Relaxed point defects in Ca4Ta6O19 (I23)

Each is one defect in a periodic cell, named by the atoms that it adds and removes. Nearby atoms may have rearranged, and its site needn't be the most stable one. Unless it was free, the lattice is the bulk crystal's, which may come from another functional.

One interstitial Zn atom (Ca16O76Ta24Zn, charge +2), loosely relaxed in r2SCAN:
117
Lattice="-9.2573 -9.2573 0 -9.2573 0 -9.2573 0 -9.2573 -9.2573" pbc="T T T"
Ca -10.659 -10.747 -17.342
O -13.969 -13.908 -17.215
Ca -17.015 -17.332 -17.098
O -9.397 -6.739 -15.801
O -9.475 -11.807 -15.524
Ca -15.139 -12.62 -15.348
Ca -12.582 -15.187 -15.192
O -9.141 -9.134 -15.125
O -13.807 -10.175 -14.645
O -11.211 -7.488 -14.082
O -17.587 -14.641 -13.958
O -7.309 -10.856 -14.002
O -13.902 -13.861 -13.866
O -10.551 -13.793 -13.912
Ta -9.325 -10.652 -13.893
Ta -12.264 -9.032 -13.911
Ta -9.134 -7.495 -13.908
O -13.853 -17.211 -13.802
O -11.301 -10.756 -13.778
Ta -6.122 -9.371 -13.795
O -7.236 -7.714 -13.716
O -9.346 -9.132 -12.653
Ca -15.142 -15.345 -12.628
Ca -12.415 -12.625 -12.625
Ta -9.136 -13.792 -12.385
O -9.133 -11.821 -12.293
Ta -9.353 -4.731 -12.331
O -9.615 -6.658 -12.167
O -15.326 -9.618 -12.036
O -12.317 -9.088 -11.949
O -6.214 -9.368 -11.826
O -2.983 -9.027 -11.811
O -10.79 -13.707 -11.27
O -7.676 -4.892 -11.325
O -10.936 -4.421 -11.286
O -7.65 -13.998 -11.199
O -4.506 -11.194 -10.858
Ca -10.423 -17.101 -10.75
O -13.611 -11.323 -10.836
Ta -13.873 -9.325 -10.773
O -14.146 -7.368 -10.77
O -4.728 -7.202 -10.763
Ca -17.022 -10.731 -10.735
Ta -4.613 -9.179 -10.656
Ca -7.938 -10.564 -10.578
Ca -10.606 -8.048 -10.565
O -13.121 -13.957 -10.179
O -6.473 -3.179 -9.623
O -11.987 -6.228 -9.463
O -9.372 -15.121 -9.37
Ta -11.012 -13.907 -9.373
Ta -4.716 -12.383 -9.373
O -6.686 -12.289 -9.377
O -9.26 -3.326 -9.396
O -15.179 -9.402 -9.252
O -9.229 -9.278 -9.281
O -9.278 -5.927 -9.312
Ta -10.851 -4.702 -9.317
Ta -7.738 -4.63 -9.326
Ta -7.855 -13.888 -9.182
O -9.377 -12.651 -9.151
Ta -13.774 -12.329 -9.157
O -12.578 -9.306 -9.233
Ta -14.003 -6.202 -9.188
O -11.765 -15.799 -9.111
O -3.383 -9.365 -9.139
O -5.854 -9.149 -9.135
O -6.561 -6.187 -9.093
O -11.987 -3.129 -9.137
O -6.701 -15.519 -9.033
Ta -4.599 -6.243 -9.037
O -11.848 -12.163 -8.896
O -0.311 -8.929 -8.932
Ca -7.94 -7.902 -8.055
Ca -10.451 -10.57 -7.905
O -4.713 -4.644 -7.858
Zn -1.496 -7.753 -7.755
O -4.798 -11.267 -7.72
Ta -13.801 -9.317 -7.66
O -14.081 -11.285 -7.573
O -13.725 -7.325 -7.637
Ta -4.6 -9.37 -7.5
O -4.427 -7.294 -7.491
O -7.737 -4.363 -7.37
O -11.017 -14.078 -7.296
O -10.875 -4.786 -7.326
O -7.747 -13.776 -7.207
O -2.706 -9.11 -6.745
O -6.343 -8.894 -6.662
O -12.275 -9.461 -6.525
O -15.374 -9.136 -6.523
Ta -9.472 -13.906 -6.245
O -9.412 -11.946 -6.187
O -9.043 -6.521 -6.235
Ta -9.324 -4.505 -6.205
O -9.198 -9.229 -5.93
Ca -6.048 -3.382 -5.921
Ca -3.442 -5.804 -5.809
O -7.183 -10.831 -4.893
O -11.182 -7.631 -4.792
Ta -6.178 -9.154 -4.736
Ta -9.191 -7.656 -4.709
O -7.963 -4.504 -4.686
Ta -9.182 -10.768 -4.629
O -1.395 -4.533 -4.646
Ta -12.303 -9.181 -4.51
O -4.605 -7.853 -4.538
O -4.711 -4.537 -4.54
O -4.565 -1.285 -4.504
O -11.139 -10.769 -4.366
O -7.223 -7.571 -4.423
Ca -3.331 -3.2 -3.383
O -9.112 -9.247 -3.328
O -8.887 -12.031 -3.177
Ca -5.869 -5.919 -3.205
O -9.373 -6.519 -3.135
O -4.749 -4.682 -1.29

One interstitial Zn atom (Ca32O152Ta48Zn), relaxed in r2SCAN:
233
Lattice="9.2573 9.2573 -9.2573 9.2573 9.2573 9.2573 9.2573 -9.2573 -9.2573" pbc="T T T"
Ca 17.216 -1.297 -17.205
O 18.729 2.649 -15.487
O 18.51 -0.001 -15.165
O 16.54 1.604 -14.102
O 13.887 -1.272 -13.889
Ta 15.439 0.002 -13.889
O 13.893 1.289 -13.888
Ta 18.517 1.548 -13.881
O 13.893 4.628 -13.885
O 19.791 4.622 -13.885
O 16.537 -1.599 -13.663
Ca 12.559 -5.922 -12.557
Ca 15.177 -3.298 -12.562
Ca 12.596 3.319 -12.581
O 18.296 2.654 -12.284
Ta 18.518 4.632 -12.335
O 12.31 -0.189 -11.913
O 15.492 0.216 -11.909
O 20.117 4.405 -11.23
O 16.913 4.847 -11.235
O 13.681 1.981 -10.852
O 14.108 7.284 -10.861
O 14.078 -1.972 -10.846
Ta 13.903 0.01 -10.794
O 23.377 7.274 -10.845
Ca 10.651 -1.394 -10.65
Ca 17.214 1.308 -10.563
Ca 10.564 7.947 -10.559
O 13.893 4.63 -10.533
O 23.107 4.634 -10.539
O 15.866 3.028 -9.474
O 11.915 6.233 -9.484
O 21.16 6.235 -9.467
O 11.913 -3.052 -9.445
O 9.388 -0.131 -9.388
O 15.19 -0.004 -9.251
Ta 13.893 3.087 -9.25
O 18.516 3.349 -9.256
Ta 10.811 4.624 -9.274
Ta 16.967 4.634 -9.26
Ta 20.066 4.622 -9.257
O 18.515 5.904 -9.256
Ta 13.885 6.181 -9.26
Ta 23.13 6.167 -9.253
O 18.513 9.251 -9.257
O 21.87 9.255 -9.256
Ta 10.794 -4.645 -9.248
O 9.244 -3.375 -9.244
Ta 13.888 -3.085 -9.243
O 12.633 0.016 -9.244
O 24.428 9.254 -9.25
O 11.91 -6.235 -9.042
O 11.913 3.027 -9.045
O 21.171 3.028 -9.027
O 15.863 6.232 -9.04
Ca 10.625 1.205 -8.017
Ca 19.81 1.31 -7.961
O 13.886 4.632 -7.976
Ca 17.204 7.952 -7.958
Ca 19.82 10.553 -7.956
Ca 10.561 10.559 -7.95
Ta 13.913 0.001 -7.698
O 13.669 7.282 -7.657
Ta 23.145 9.247 -7.708
Ta 13.881 9.257 -7.711
O 13.679 -1.974 -7.649
O 14.114 1.977 -7.65
O 22.916 7.276 -7.649
O 7.65 -4.857 -7.283
O 10.852 -4.424 -7.276
O 7.692 4.355 -7.317
O 16.912 4.412 -7.283
O 10.847 4.856 -7.3
O 20.114 4.851 -7.28
O 15.509 -0.221 -6.597
O 12.308 0.204 -6.592
O 15.487 9.044 -6.609
O 24.748 9.036 -6.604
O 12.283 9.478 -6.606
O 21.542 9.472 -6.605
O 18.735 11.918 -6.252
Ta 9.249 -4.635 -6.172
O 9.044 -2.655 -6.231
O 9.543 2.658 -6.179
O 18.735 2.654 -6.235
Ta 9.262 4.617 -6.184
Ta 18.512 4.627 -6.181
O 9.027 6.6 -6.229
O 18.299 6.607 -6.235
Ca 12.579 -3.34 -5.939
O 9.332 -0.006 -5.877
O 18.518 0.008 -5.913
Ca 15.196 3.323 -5.931
Ca 5.888 3.371 -5.889
Ca 12.575 5.931 -5.939
Ca 21.813 5.954 -5.922
O 18.518 9.265 -5.931
Ca 24.445 12.576 -5.935
O 7.315 1.567 -4.9
O 11.23 7.655 -4.854
O 16.539 10.867 -4.855
O 11.257 -1.631 -4.836
O 16.547 1.607 -4.839
O 20.487 7.67 -4.824
Ta 18.516 10.819 -4.655
O 7.976 -4.624 -4.627
Ta 9.275 -1.553 -4.636
O 4.624 -1.283 -4.594
O 13.908 -1.289 -4.619
Ta 6.183 -0.006 -4.642
Ta 12.356 -0.025 -4.62
Ta 15.453 0.003 -4.619
O 4.639 1.285 -4.632
O 13.9 1.264 -4.624
Ta 9.307 1.538 -4.581
Ta 18.526 1.551 -4.631
O 7.972 4.624 -4.64
O 13.884 4.628 -4.636
O 17.226 4.627 -4.636
O 19.788 4.629 -4.629
O 10.54 4.666 -4.623
O 23.112 4.657 -4.6
Ta 9.257 7.707 -4.636
Ta 18.506 7.722 -4.646
O 13.887 7.982 -4.64
Ta 12.335 9.254 -4.628
Ta 15.43 9.267 -4.637
Ta 21.601 9.272 -4.63
O 13.884 10.539 -4.624
O 13.884 13.878 -4.629
O 7.3 -1.591 -4.403
O 16.551 -1.605 -4.408
O 11.267 1.59 -4.363
O 16.534 7.664 -4.424
O 11.235 10.859 -4.411
O 20.491 10.868 -4.423
O 9.26 9.258 -3.352
O 18.504 9.274 -3.375
Ca 5.936 -3.317 -3.328
Ca 15.181 -3.31 -3.337
O 9.281 -0.011 -3.319
Ca 12.591 3.332 -3.312
Ca 15.194 5.937 -3.341
Ca 12.582 12.577 -3.318
Ta 9.253 4.644 -3.092
Ta 18.5 4.629 -3.086
O 18.705 6.604 -3.052
O 18.312 11.926 -3.052
Ta 18.54 13.897 -3.099
O 9.487 -2.657 -3.025
O 9.02 2.658 -3.022
O 18.301 2.655 -3.028
O 9.469 6.613 -3.022
O 6.23 0.229 -2.657
O 12.283 9.028 -2.659
O 15.488 9.47 -2.656
O 3.022 -0.21 -2.646
O 12.302 -0.248 -2.647
O 15.5 0.212 -2.644
O 10.844 4.395 -1.983
O 20.102 4.436 -1.973
O 16.905 4.838 -1.977
O 7.648 4.858 -1.983
O 20.146 13.684 -2
O 16.923 14.152 -2.012
Ta 4.636 0.001 -1.552
O 4.407 1.978 -1.6
O 13.664 1.964 -1.604
O 14.09 7.257 -1.632
Ta 13.892 9.24 -1.554
O 13.658 11.213 -1.589
Ta 13.896 -0.007 -1.543
Ca 17.311 10.498 -1.37
Ca 10.558 -1.306 -1.312
Ca 7.947 1.297 -1.297
Ca 17.219 1.302 -1.308
O 4.629 4.628 -1.272
O 13.873 4.608 -1.288
Ca 10.569 7.957 -1.308
O 15.857 12.335 -0.286
O 6.604 3.024 -0.223
O 15.855 3.007 -0.224
O 11.903 6.215 -0.245
O 18.521 12.638 -0.078
Ta 16.977 13.933 -0.053
O 0.004 -0.001 0.001
O 3.353 0.002 0
O 5.91 0.004 -0.002
Ta 4.632 3.077 0.001
Ta 13.877 3.063 0.003
O 9.251 3.346 -0.005
O 18.509 3.326 -0.007
Ta 7.709 4.628 -0.012
Ta 10.801 4.62 -0.008
Ta 16.956 4.603 -0.002
O 9.257 5.903 -0.002
Ta 13.878 6.16 -0.024
O 12.576 9.236 -0.012
O 15.134 9.179 -0.006
O 9.255 9.257 -0.005
Ta 13.898 12.331 -0.005
O 18.526 15.195 -0.022
O 11.902 3.015 0.213
O 6.605 6.23 0.213
O 15.849 6.207 0.204
O 15.857 15.492 0.238
Ca 17.271 7.892 1.205
O 4.636 4.623 1.289
O 13.886 4.615 1.265
Ca 7.953 7.951 1.294
O 13.893 13.876 1.286
Ta 13.837 9.206 1.537
O 4.847 1.976 1.603
O 14.098 1.969 1.607
O 13.621 7.247 1.592
Zn 16.91 10.866 1.602
O 14.159 11.199 1.567
O 7.652 4.419 1.967
O 10.863 4.85 1.964
O 15.436 8.974 2.658
O 12.278 9.496 2.657
O 9.046 6.614 3.013
Ta 9.255 4.64 3.062
Ca 5.934 3.329 3.316
Ca 12.569 5.921 3.333
O 11.241 7.67 4.394
O 7.994 4.635 4.613
O 10.548 4.642 4.607
Ta 9.266 7.715 4.618
Ta 12.348 9.262 4.643
O 11.239 10.867 4.855
O 9.264 9.26 5.902
O 9.504 6.614 6.214

One interstitial Zn atom (Ca32O152Ta48Zn, charge +1, atomic moments summing to 0.7 μB), loosely relaxed in r2SCAN:
233
Lattice="9.2573 9.2573 -9.2573 9.2573 9.2573 9.2573 9.2573 -9.2573 -9.2573" pbc="T T T"
Ca 17.212 -1.275 -17.204
O 18.698 2.625 -15.479
O 16.536 1.588 -14.063
Ta 15.422 -0.005 -13.858
O 13.884 1.303 -13.867
Ta 18.513 1.518 -13.864
O 17.247 4.618 -13.86
O 19.805 4.598 -13.881
O 13.796 -4.544 -13.797
O 13.864 -1.261 -13.849
O 16.524 -1.611 -13.66
Ca 12.612 3.33 -12.558
Ca 15.254 5.896 -12.595
Ca 15.123 -3.25 -12.51
O 18.333 2.629 -12.278
Ta 18.569 4.617 -12.322
O 12.276 -0.153 -11.881
O 15.476 0.192 -11.882
O 20.156 4.376 -11.215
O 16.95 4.806 -11.228
O 14.137 7.298 -10.9
O 14.031 -1.95 -10.811
Ta 13.872 0.03 -10.768
O 13.705 1.999 -10.837
O 23.389 7.259 -10.808
Ca 10.608 -1.349 -10.607
Ca 17.201 1.312 -10.559
O 13.846 -4.605 -10.517
O 13.914 4.631 -10.546
Ca 19.824 7.915 -10.532
O 11.925 6.23 -9.485
O 21.206 6.181 -9.461
O 11.882 -3.018 -9.407
O 15.889 3.035 -9.444
O 9.31 -0.055 -9.311
O 18.503 -0.004 -9.271
Ta 10.826 4.611 -9.256
Ta 16.996 4.649 -9.255
O 18.555 5.894 -9.262
Ta 13.899 6.192 -9.311
Ta 10.771 -4.614 -9.226
O 9.214 -3.353 -9.206
Ta 13.863 -3.068 -9.211
O 15.172 0.014 -9.227
O 12.611 0.05 -9.213
Ta 13.927 3.098 -9.227
O 18.546 3.334 -9.231
Ta 20.093 4.584 -9.229
O 9.264 5.9 -9.237
Ta 23.163 6.153 -9.207
O 18.516 9.24 -9.246
O 21.86 9.227 -9.232
O 24.419 9.249 -9.219
O 11.886 -6.219 -9.065
O 15.886 6.237 -9.078
O 11.941 3.032 -9.039
O 21.222 3.001 -8.993
O 13.876 -4.625 -7.953
Ca 17.206 -1.306 -7.964
Ca 10.677 1.23 -8.009
Ca 19.787 1.311 -7.956
O 13.904 4.656 -7.989
Ca 10.557 -7.941 -7.946
Ca 17.199 7.953 -7.944
Ca 19.818 10.549 -7.95
Ta 13.922 0.02 -7.668
O 13.708 7.29 -7.695
Ta 23.133 9.236 -7.682
Ta 13.866 9.262 -7.743
O 13.675 -1.957 -7.624
O 14.115 1.998 -7.617
O 22.926 7.262 -7.614
O 7.619 -4.857 -7.26
O 10.84 -4.451 -7.257
O 7.653 4.211 -7.305
O 16.927 4.45 -7.279
O 10.854 4.838 -7.282
O 20.126 4.844 -7.264
O 15.51 -0.203 -6.57
O 12.314 0.212 -6.566
O 24.73 9.047 -6.575
O 15.481 9.074 -6.634
O 12.28 9.443 -6.631
O 21.529 9.458 -6.581
O 9.498 2.579 -6.286
O 8.986 6.546 -6.25
O 18.716 11.941 -6.253
Ta 9.228 -4.67 -6.159
O 9.044 -2.684 -6.224
O 18.719 2.679 -6.214
Ta 9.246 4.576 -6.195
Ta 18.519 4.655 -6.163
O 18.326 6.63 -6.22
Ca 12.618 5.921 -5.997
Ca 12.557 -3.357 -5.926
O 9.294 -0.032 -5.899
O 18.521 0.035 -5.9
Ca 15.22 3.337 -5.916
Ca 21.764 6.004 -5.867
O 9.226 9.225 -5.921
O 18.5 9.286 -5.911
Ca 24.431 12.552 -5.92
Ca 5.809 3.439 -5.809
O 7.307 1.606 -5.029
O 11.216 7.616 -4.887
O 16.518 10.895 -4.855
O 11.247 -1.632 -4.834
O 16.551 1.617 -4.798
O 20.466 7.703 -4.777
Ta 6.202 0.012 -4.685
O 4.665 1.311 -4.663
O 7.947 4.596 -4.659
Ta 9.231 7.678 -4.672
O 13.884 7.968 -4.666
Ta 15.419 9.286 -4.673
Ta 18.498 10.846 -4.662
O 4.64 -4.627 -4.626
Ta 9.26 -1.569 -4.645
O 13.911 -1.295 -4.6
Ta 12.366 -0.052 -4.599
Ta 15.459 0.023 -4.587
O 13.9 1.262 -4.589
Ta 9.31 1.527 -4.606
Ta 18.539 1.574 -4.615
O 10.498 4.527 -4.644
O 13.881 4.628 -4.642
O 17.211 4.648 -4.625
O 19.777 4.668 -4.605
Ta 18.486 7.746 -4.615
Ta 12.324 9.204 -4.645
Ta 21.585 9.302 -4.603
O 13.862 10.524 -4.64
O 13.882 13.87 -4.624
O 16.517 7.675 -4.45
O 11.228 10.821 -4.453
O 7.285 -1.599 -4.422
O 16.569 -1.583 -4.396
O 11.248 1.578 -4.38
O 20.474 10.891 -4.419
O 9.245 -0.01 -3.353
Ca 15.182 5.957 -3.359
O 9.272 9.218 -3.36
O 18.472 9.302 -3.352
Ca 12.59 12.517 -3.362
Ca 15.188 -3.32 -3.332
Ca 12.586 3.322 -3.32
Ca 21.763 3.39 -3.251
Ta 9.213 4.609 -3.101
Ta 18.47 4.656 -3.068
O 9.47 6.565 -3.074
O 18.302 11.948 -3.055
Ta 18.567 13.916 -3.106
O 9.488 -2.669 -3.024
O 8.966 2.623 -3.039
O 18.317 2.678 -3.014
O 18.67 6.635 -3.017
O 3.081 -0.207 -2.698
O 6.255 0.264 -2.712
O 12.285 9.024 -2.673
O 15.483 9.466 -2.685
O 12.29 -0.26 -2.627
O 15.5 0.197 -2.614
O 10.812 4.382 -1.991
O 7.619 4.849 -1.994
O 16.883 4.841 -1.958
O 20.143 13.678 -1.985
O 16.934 14.133 -1.989
O 20.068 4.484 -1.948
Ta 4.677 0.028 -1.582
O 13.655 1.946 -1.579
O 4.411 1.993 -1.614
O 14.087 7.264 -1.634
Ta 13.903 9.252 -1.571
O 13.677 11.227 -1.599
Ta 13.89 -0.021 -1.515
Ca 17.282 10.498 -1.425
Ca 1.345 -1.269 -1.312
Ca 7.947 1.3 -1.274
Ca 17.222 1.308 -1.304
O 13.855 4.603 -1.291
Ca 10.532 7.949 -1.343
O 13.991 13.867 -1.237
O 11.886 6.227 -0.251
O 6.579 3.044 -0.211
O 15.831 3.005 -0.204
O 15.936 12.222 -0.236
Ta 13.859 6.15 -0.05
Ta 16.987 13.908 -0.054
O 0.015 0.009 -0.002
O 3.364 -0.004 -0.043
O 5.927 0.03 -0.034
Ta 4.604 3.094 -0.007
Ta 13.847 3.057 0.026
O 18.487 3.344 0.013
O 9.223 3.355 -0.007
Ta 7.685 4.641 -0.02
Ta 10.776 4.626 -0.016
Ta 16.928 4.594 0.019
O 9.236 5.913 -0.022
O 15.16 9.216 -0.034
O 12.615 9.272 -0.011
Ta 13.935 12.315 0.009
O 18.545 12.612 -0.034
O 11.875 3.014 0.205
O 6.582 6.245 0.2
O 15.825 6.202 0.212
O 15.891 15.47 0.301
Ca 17.267 7.841 1.235
O 13.855 4.617 1.266
O 13.916 13.851 1.312
Ta 13.868 9.204 1.526
O 4.812 1.98 1.587
O 14.063 1.965 1.622
O 13.643 7.268 1.581
O 14.294 11.209 1.602
Zn 16.79 11.014 1.702
O 7.639 4.455 1.966
O 10.843 4.856 1.952
O 15.551 9.025 2.576
O 12.299 9.553 2.618
O 9.059 6.64 3.016
Ta 9.233 4.668 3.058
Ca 5.919 3.341 3.293
Ca 12.58 5.926 3.323
O 11.254 7.702 4.38
O 13.906 8.02 4.515
O 7.995 4.665 4.617
O 10.552 4.656 4.608
Ta 9.28 7.74 4.626
Ta 12.363 9.303 4.603
O 11.255 10.9 4.84
O 9.297 9.281 5.915
O 9.517 6.629 6.229
